Relaxed structures: P41212 Ti5Si4(100) on C2/c Y2SiO5(10-1)

1 cell of Ti5Si4(100) on 1 of Y2SiO5(10-1), with [010] along [010]; the film is strained by +2.8% and +0.4% in the plane and −0.7% along its normal. The learned potential PET-MAD placed the film on the substrate, for up to three pairs of terminations. DFT then relaxed up to 6 Å on each side of the interface, with the rest of the substrate held and the rest of the film rigid, and the same atoms of each slab alone.

The strained slab of P41212 Ti5Si4(100) alone (32 Si and 40 Ti atoms), relaxed in r2SCAN+rVV10:
72
Lattice="6.704 0 0 0 12.4875 0 0 0 25.6" pbc="T T F"
Si 5.497 7.324 6.492
Ti 6.698 5.082 6.83
Ti 2.345 10.76 6.882
Si 2.906 0.742 7.114
Ti 3.366 6.043 7.14
Ti 5.326 12.236 7.281
Si 6.491 2.436 7.652
Ti 0.958 8.009 7.715
Ti 2.192 3.307 7.905
Si 4.74 4.07 8.066
Ti 4.531 9.253 8.063
Si 0.272 10.537 8.192
Si 1.353 5.639 8.796
Si 3.411 11.709 8.886
Ti 4.386 1.675 9.047
Ti 5.561 6.444 9.022
Ti 1.062 0.595 9.129
Si 2.98 7.451 9.223
Si 6.466 8.764 9.838
Ti 0.037 3.735 10.108
Ti 3.411 4.93 10.081
Ti 2.099 9.957 10.182
Ti 5.468 11.159 10.153
Si 2.419 2.546 10.413
Si 5.784 1.156 11.059
Ti 4.455 7.994 11.125
Ti 1.032 6.842 11.161
Ti 3.269 0.212 11.292
Si 5.368 5.511 11.489
Si 0.758 11.92 11.481
Si 2.032 4.267 12.093
Si 4.118 10.374 12.121
Ti 6.627 9.578 12.312
Ti 4.408 2.924 12.423
Ti 1.095 1.812 12.451
Si 2.447 8.647 12.495
Si 5.766 7.251 13.148
Ti 2.078 11.098 13.429
Ti 5.455 12.292 13.442
Ti 0.063 4.853 13.471
Ti 3.393 6.047 13.457
Si 3.08 1.009 13.748
Si 6.391 2.381 14.368
Ti 1.042 8.063 14.437
Ti 2.216 3.331 14.541
Ti 4.447 9.175 14.462
Si 4.712 4.128 14.758
Si 0.099 10.534 14.814
Si 1.406 5.666 15.372
Si 3.508 11.777 15.418
Ti 5.587 6.454 15.599
Ti 1.106 0.596 15.7
Ti 4.411 1.745 15.779
Si 3.069 7.41 15.823
Si 6.379 8.792 16.46
Ti 0.009 3.724 16.644
Ti 2.066 10.003 16.67
Ti 3.431 4.939 16.762
Ti 5.451 11.182 16.875
Si 2.36 2.536 16.97
Ti 1.07 6.915 17.592
Si 5.891 1.219 17.735
Ti 4.444 7.899 17.822
Ti 3.321 0.285 17.927
Si 5.545 5.52 18.101
Si 0.923 11.909 18.147
Ti 4.248 3.034 18.604
Si 1.813 4.254 18.622
Si 3.956 10.274 18.734
Ti 6.632 9.61 18.849
Ti 1.245 1.828 19.047
Si 2.282 8.642 19.027

The interface (80 O, 48 Si, 40 Ti and 32 Y atoms), relaxed in r2SCAN+rVV10:
200
Lattice="6.704 0 0 0 12.4875 0 0 0 48" pbc="T T F"
O 0.395 9.418 7.436
O 2.984 3.178 7.462
O 1.784 0.654 7.598
O 1.585 6.897 7.602
Y 1.71 4.808 8.161
Y 1.655 11.051 8.155
Si 2.59 1.858 8.312
Si 0.768 8.102 8.3
O 6.327 4.35 8.391
O 3.739 10.589 8.392
O 3.911 1.316 9.149
Y 5.967 2.315 9.105
O 6.143 7.563 9.127
Y 4.083 8.552 9.107
O 1.522 2.506 9.426
O 1.824 8.751 9.427
O 6.327 0.091 9.793
O 3.731 6.327 9.793
Y 5.83 5.545 10.197
Y 4.233 11.784 10.201
O 1.383 5.298 10.374
O 1.971 11.54 10.37
O 5.968 3.351 10.988
Si 2.751 5.924 11.034
O 4.085 9.591 10.989
Si 0.605 12.168 11.03
Y 1.646 3.095 11.564
Y 1.706 9.342 11.563
O 3.372 4.613 11.768
O 6.68 10.858 11.761
O 0.918 0.916 12
O 2.44 7.162 12
O 5.743 5.852 12.518
O 4.314 12.095 12.52
O 3.344 2.121 12.805
O 0.009 8.365 12.805
Y 5.062 3.652 12.996
Y 4.994 9.896 12.996
Si 3.963 0.807 13.547
O 0.649 3.321 13.476
Si 6.093 7.051 13.547
O 2.703 9.565 13.476
Y 0.849 1.166 14.219
Y 2.503 7.409 14.219
O 5.29 1.431 14.291
O 4.766 7.675 14.291
O 2.914 0.32 14.694
O 0.438 6.564 14.694
O 2.914 5.276 14.894
O 0.438 11.52 14.894
O 5.29 4.165 15.296
O 4.766 10.408 15.296
Y 0.849 4.43 15.369
Y 2.503 10.674 15.369
Si 3.963 4.789 16.04
Si 6.093 11.032 16.04
O 0.649 2.274 16.111
O 2.703 8.518 16.111
Y 5.062 1.943 16.591
Y 4.994 8.187 16.591
O 3.344 3.474 16.783
O 0.009 9.718 16.783
O 4.334 6.005 17.033
O 5.722 12.249 17.033
O 0.982 4.715 17.62
O 2.37 10.959 17.62
O 3.361 1.002 17.871
O 6.695 7.246 17.871
Y 1.642 2.533 18.062
Y 1.71 8.777 18.062
O 6.055 2.202 18.543
O 4.001 8.446 18.543
Si 0.611 5.932 18.614
Si 2.741 12.175 18.614
Y 5.855 0.046 19.285
Y 4.201 6.29 19.285
O 1.414 0.312 19.358
O 1.938 6.556 19.358
O 6.266 5.444 19.76
O 3.79 11.688 19.76
O 3.79 4.157 19.96
O 6.266 10.4 19.96
O 1.414 3.046 20.362
Y 5.855 3.311 20.435
O 1.938 9.289 20.362
Y 4.201 9.555 20.435
Si 2.741 3.669 21.106
Si 0.611 9.913 21.106
O 6.055 1.155 21.178
O 4.001 7.399 21.178
Y 1.642 0.824 21.658
Y 1.71 7.068 21.658
O 3.387 2.34 21.811
O 6.678 8.582 21.791
O 0.984 11.113 22.124
O 2.406 4.854 22.162
O 5.918 3.542 22.644
O 4.288 9.862 22.679
O 0.003 6.122 22.806
Y 5.009 7.626 23.046
Y 5.058 1.368 23.09
O 3.323 12.352 23.068
O 0.617 1.026 23.618
Si 6.156 4.816 23.58
O 2.711 7.256 23.701
Si 4.021 11.033 23.76
O 4.796 5.377 24.301
Y 0.969 11.446 24.402
Y 2.592 5.182 24.455
O 5.382 11.619 24.478
O 0.707 9.16 24.761
O 2.689 2.885 24.95
O 0.435 4.522 24.868
O 3.018 10.59 24.973
O 5.184 2.424 25.086
O 4.88 8.432 25.096
Y 0.639 2.251 25.455
Y 2.719 8.43 25.588
Si 6.302 8.638 25.809
Si 3.842 2.446 25.998
O 0.571 0.174 26.395
O 3.279 6.319 26.445
Y 5.493 5.352 26.557
O 0.066 7.259 26.559
O 3.778 1.01 26.782
Y 5.232 11.676 26.915
O 6.255 9.679 27.034
O 3.835 3.53 27.22
Ti 1.07 0.784 28.25
Si 0.074 3.225 28.17
Ti 3.342 6.738 28.312
Ti 4.484 1.965 28.608
Ti 6.349 8.14 28.559
Si 3.743 9.286 28.622
Ti 2.309 3.994 29.158
Si 0.889 10.844 29.361
Ti 3.273 11.708 29.549
Ti 5.593 5.183 29.724
Si 1.31 6.471 29.735
Si 5.824 12.485 29.667
Si 2.458 1.578 30.278
Si 4.508 7.697 30.361
Ti 6.685 2.356 30.593
Ti 5.451 10.101 30.615
Ti 2.132 8.989 30.722
Si 4.112 3.332 30.8
Si 0.916 4.687 31.349
Ti 4.493 0.854 31.653
Ti 3.236 5.898 31.701
Ti 6.542 7.063 31.703
Ti 1.162 12.176 31.698
Si 3.519 10.945 31.997
Si 0.173 9.555 32.609
Ti 2.152 2.755 32.697
Ti 5.592 3.925 32.665
Ti 4.362 8.607 32.824
Si 6.463 1.434 33.049
Si 1.847 7.823 33.041
Si 3.135 0.18 33.646
Si 5.221 6.287 33.674
Ti 1.026 5.491 33.865
Si 3.55 4.559 34.048
Ti 2.198 10.212 34.004
Ti 5.511 11.324 33.976
Si 0.165 3.163 34.701
Ti 1.166 0.766 35.024
Ti 4.496 1.96 35.01
Ti 3.181 7.011 34.982
Ti 6.558 8.204 34.995
Si 4.183 9.409 35.301
Si 0.79 10.781 35.921
Ti 2.145 3.976 35.99
Ti 5.55 5.088 36.015
Ti 3.319 11.732 36.093
Si 5.815 0.04 36.311
Si 1.202 6.446 36.367
Si 2.509 1.579 36.925
Si 4.611 7.69 36.971
Ti 6.69 2.367 37.152
Ti 2.209 8.996 37.253
Ti 5.514 10.145 37.332
Si 4.172 3.322 37.376
Si 0.779 4.704 38.013
Ti 3.169 5.916 38.223
Ti 1.112 12.124 38.197
Ti 4.534 0.852 38.314
Ti 6.554 7.095 38.428
Si 3.464 10.936 38.523
Ti 2.173 2.828 39.145
Si 0.29 9.619 39.288
Ti 5.547 3.811 39.375
Ti 4.424 8.686 39.48
Si 6.648 1.432 39.653
Si 2.026 7.822 39.7
Si 2.916 0.167 40.175
Ti 5.351 11.434 40.157
Si 5.059 6.187 40.287
Ti 1.031 5.523 40.402
Si 3.385 4.555 40.58
Ti 2.348 10.228 40.6

The interface (80 O, 48 Si, 40 Ti and 32 Y atoms), relaxed in r2SCAN+rVV10:
200
Lattice="6.704 0 0 0 12.4875 0 0 0 48" pbc="T T F"
O 3.948 6.205 7.314
O 6.107 12.444 7.316
O 1.373 5.324 7.753
O 1.976 11.562 7.75
Y 5.903 5.537 7.901
Y 4.15 11.778 7.897
Si 2.784 5.902 8.382
Si 0.568 12.144 8.383
O 6 3.556 8.507
O 4.055 9.799 8.508
Y 1.461 3.179 9.014
Y 1.892 9.421 9.015
O 0.897 0.965 9.322
O 3.217 4.616 9.322
O 2.464 7.208 9.325
O 0.14 10.86 9.329
O 5.678 5.846 10.04
O 4.377 12.091 10.036
O 3.307 2.072 10.155
O 0.044 8.314 10.156
Y 4.96 3.655 10.434
Y 5.098 9.901 10.434
O 0.611 3.321 10.945
O 2.741 9.565 10.945
Si 3.933 0.823 10.987
Si 6.122 7.066 10.991
Y 0.798 1.146 11.612
Y 2.554 7.391 11.613
O 5.234 1.468 11.746
O 4.821 7.712 11.749
O 2.868 0.327 12.106
O 0.482 6.572 12.112
O 2.921 5.271 12.348
O 0.429 11.515 12.347
O 5.29 4.165 12.751
Y 0.849 4.43 12.823
O 4.766 10.408 12.751
Y 2.503 10.674 12.823
Si 3.963 4.789 13.495
Si 6.093 11.032 13.495
O 0.649 2.274 13.566
O 2.703 8.518 13.566
Y 5.062 1.943 14.046
Y 4.994 8.187 14.046
O 3.344 3.474 14.237
O 0.009 9.718 14.237
O 4.334 6.005 14.488
O 5.722 12.249 14.488
O 0.982 4.715 15.075
O 2.37 10.959 15.075
O 3.361 1.002 15.326
O 6.695 7.246 15.326
Y 1.642 2.533 15.517
Y 1.71 8.777 15.517
O 6.055 2.202 15.997
O 4.001 8.446 15.997
Si 0.611 5.932 16.068
Si 2.741 12.175 16.068
Y 5.855 0.046 16.74
Y 4.201 6.29 16.74
O 1.414 0.312 16.812
O 1.938 6.556 16.812
O 6.266 5.444 17.215
O 3.79 11.688 17.215
O 3.79 4.157 17.414
O 6.266 10.4 17.414
O 1.414 3.046 17.817
O 1.938 9.289 17.817
Y 5.855 3.311 17.889
Y 4.201 9.555 17.889
O 6.055 1.155 18.632
Si 2.741 3.669 18.561
O 4.001 7.399 18.632
Si 0.611 9.913 18.561
Y 1.642 0.824 19.112
Y 1.71 7.068 19.112
O 3.361 2.355 19.303
O 6.695 8.599 19.303
O 2.37 4.886 19.554
O 0.982 11.13 19.554
O 5.722 3.596 20.141
O 4.334 9.84 20.141
O 0.009 6.127 20.392
O 3.344 12.37 20.392
Y 5.062 1.414 20.583
Y 4.994 7.658 20.583
O 0.649 1.083 21.063
Si 6.093 4.812 21.134
O 2.703 7.327 21.063
Si 3.963 11.056 21.134
Y 2.51 5.174 21.816
Y 0.808 11.386 21.807
O 4.786 5.452 21.911
O 5.258 11.689 21.925
O 0.464 4.312 22.245
O 2.862 10.561 22.222
O 0.394 9.23 22.447
O 2.915 3.096 22.628
O 5.263 1.945 22.892
Y 0.853 2.193 22.91
O 4.737 8.221 22.915
Y 2.484 8.465 22.894
Si 4.018 2.63 23.736
O 2.679 6.287 23.709
Si 6.072 8.839 23.653
O 0.695 12.483 23.706
Y 4.873 6.048 24.236
Y 5.164 12.314 24.283
O 6.599 7.51 24.454
O 3.43 1.348 24.564
O 5.848 10.104 24.625
O 4.469 3.863 24.677
O 2.346 8.733 25.041
O 0.586 2.273 25.067
O 3.524 11.224 25.349
O 0.068 4.941 25.535
Y 1.725 0.221 25.639
Y 1.621 6.619 25.659
Si 0.68 3.533 26.041
Si 2.869 9.89 26.043
O 3.806 6.334 26.304
O 6.084 0.076 26.424
O 2.253 3.623 26.482
O 1.53 10.618 26.652
Y 6.038 10.366 26.886
Y 4.412 4.335 26.986
O 4.001 9.151 26.983
O 6.569 3.095 27.445
Ti 3.585 7.444 28.088
Ti 6.012 1.093 28.172
Ti 2.006 2.659 28.276
Si 1.077 8.071 28.305
Si 6.146 6.421 28.629
Si 1.647 0.157 28.752
Si 2.374 5.066 29.245
Si 4.509 11.279 29.27
Ti 0.013 4.059 29.409
Si 4.088 3.081 29.609
Ti 5.61 8.769 29.601
Ti 2.179 9.954 29.718
Si 0.904 1.8 30.335
Ti 4.563 5.636 30.428
Ti 6.603 11.899 30.53
Ti 3.296 0.64 30.682
Ti 1.148 6.899 30.743
Si 3.587 8.029 30.81
Ti 5.58 2.607 31.542
Si 0.235 9.448 31.533
Ti 2.199 3.756 31.592
Ti 4.427 10.364 31.721
Si 6.481 5.051 31.925
Si 1.904 11.166 31.948
Si 3.202 6.302 32.497
Si 5.287 0.221 32.553
Ti 1.083 1.011 32.758
Ti 5.554 7.655 32.839
Ti 2.263 8.762 32.864
Si 3.619 1.966 32.964
Si 0.219 3.343 33.573
Ti 4.549 4.546 33.882
Ti 1.219 5.741 33.895
Ti 6.612 10.79 33.867
Ti 3.234 11.983 33.854
Si 4.236 9.585 34.173
Si 0.856 8.193 34.827
Ti 5.597 1.421 34.898
Ti 2.203 2.541 34.867
Ti 3.377 7.259 35.01
Si 1.268 0.084 35.228
Si 5.883 6.466 35.2
Si 2.536 4.919 35.83
Si 4.643 11.332 35.821
Ti 0.038 4.131 36.02
Ti 2.263 9.992 36.136
Si 4.224 3.194 36.242
Ti 5.549 8.847 36.185
Si 0.876 1.808 36.909
Ti 1.196 6.872 37.112
Ti 3.266 0.618 37.209
Ti 4.537 5.669 37.156
Ti 6.593 11.907 37.23
Si 3.542 8.066 37.475
Si 0.313 9.393 38.084
Ti 5.613 2.664 38.24
Ti 2.245 3.726 38.168
Ti 4.447 10.388 38.281
Si 6.592 5.124 38.424
Si 1.953 11.188 38.514
Si 3.036 6.29 39.128
Si 5.263 0.28 39.231
Ti 5.487 7.605 39.233
Ti 1.111 1.03 39.399
Ti 2.323 8.809 39.58
Si 3.521 1.91 39.675
Ti 4.708 4.622 40.05
Si 0.409 3.572 40.177
Ti 6.618 10.799 40.164
Ti 0.949 6.055 40.434
Ti 3.277 11.765 40.481
Si 4.482 9.515 40.766

The strained slab of P41212 Ti5Si4(100) alone (32 Si and 40 Ti atoms), relaxed in r2SCAN+rVV10:
72
Lattice="6.704 0 0 0 12.4875 0 0 0 25.6" pbc="T T F"
Ti 2.008 2.453 6.53
Si 0.951 8.182 6.602
Ti 3.278 7.122 6.731
Si 5.982 6.581 6.867
Si 1.403 0.049 6.961
Ti 5.639 1.253 7.017
Si 2.347 4.852 7.425
Si 4.375 11.304 7.479
Ti 6.639 4.039 7.663
Ti 5.453 8.961 7.719
Si 4.045 3.093 7.842
Ti 2.169 9.92 7.987
Si 0.871 1.776 8.611
Ti 4.491 5.619 8.712
Ti 6.498 11.89 8.845
Ti 1.168 6.783 8.922
Ti 3.196 0.591 8.964
Si 3.544 7.995 9.109
Ti 5.523 2.561 9.798
Si 0.154 9.39 9.751
Ti 2.144 3.701 9.877
Ti 4.336 10.348 9.991
Si 6.424 5.015 10.181
Si 1.807 11.126 10.231
Si 5.207 0.189 10.849
Si 3.132 6.27 10.786
Ti 1.016 0.978 11.049
Ti 5.479 7.62 11.113
Ti 2.184 8.724 11.134
Si 3.551 1.934 11.236
Si 0.145 3.302 11.851
Ti 6.538 10.748 12.145
Ti 3.16 11.942 12.132
Ti 4.475 4.505 12.16
Ti 1.145 5.699 12.174
Si 4.162 9.543 12.451
Ti 2.129 2.499 13.145
Si 0.781 8.152 13.105
Ti 5.523 1.379 13.176
Ti 3.303 7.217 13.288
Si 1.194 0.042 13.507
Si 5.809 6.424 13.478
Si 2.462 4.877 14.108
Si 4.569 11.29 14.099
Ti 6.668 4.09 14.298
Ti 2.189 9.951 14.414
Si 4.15 3.152 14.521
Ti 5.475 8.805 14.463
Si 0.802 1.766 15.187
Ti 4.463 5.628 15.434
Ti 1.122 6.83 15.39
Ti 3.192 0.576 15.487
Ti 6.519 11.865 15.508
Si 3.468 8.024 15.753
Ti 2.171 3.684 16.446
Si 0.239 9.352 16.363
Ti 5.539 2.623 16.518
Ti 4.372 10.346 16.56
Si 6.518 5.083 16.702
Si 1.879 11.146 16.792
Si 2.962 6.249 17.406
Si 5.189 0.238 17.509
Ti 5.413 7.564 17.511
Ti 1.037 0.989 17.677
Ti 2.249 8.768 17.858
Si 3.447 1.869 17.953
Ti 4.634 4.581 18.328
Ti 6.544 10.757 18.443
Si 0.335 3.53 18.455
Ti 0.875 6.013 18.712
Ti 3.203 11.723 18.76
Si 4.408 9.473 19.044
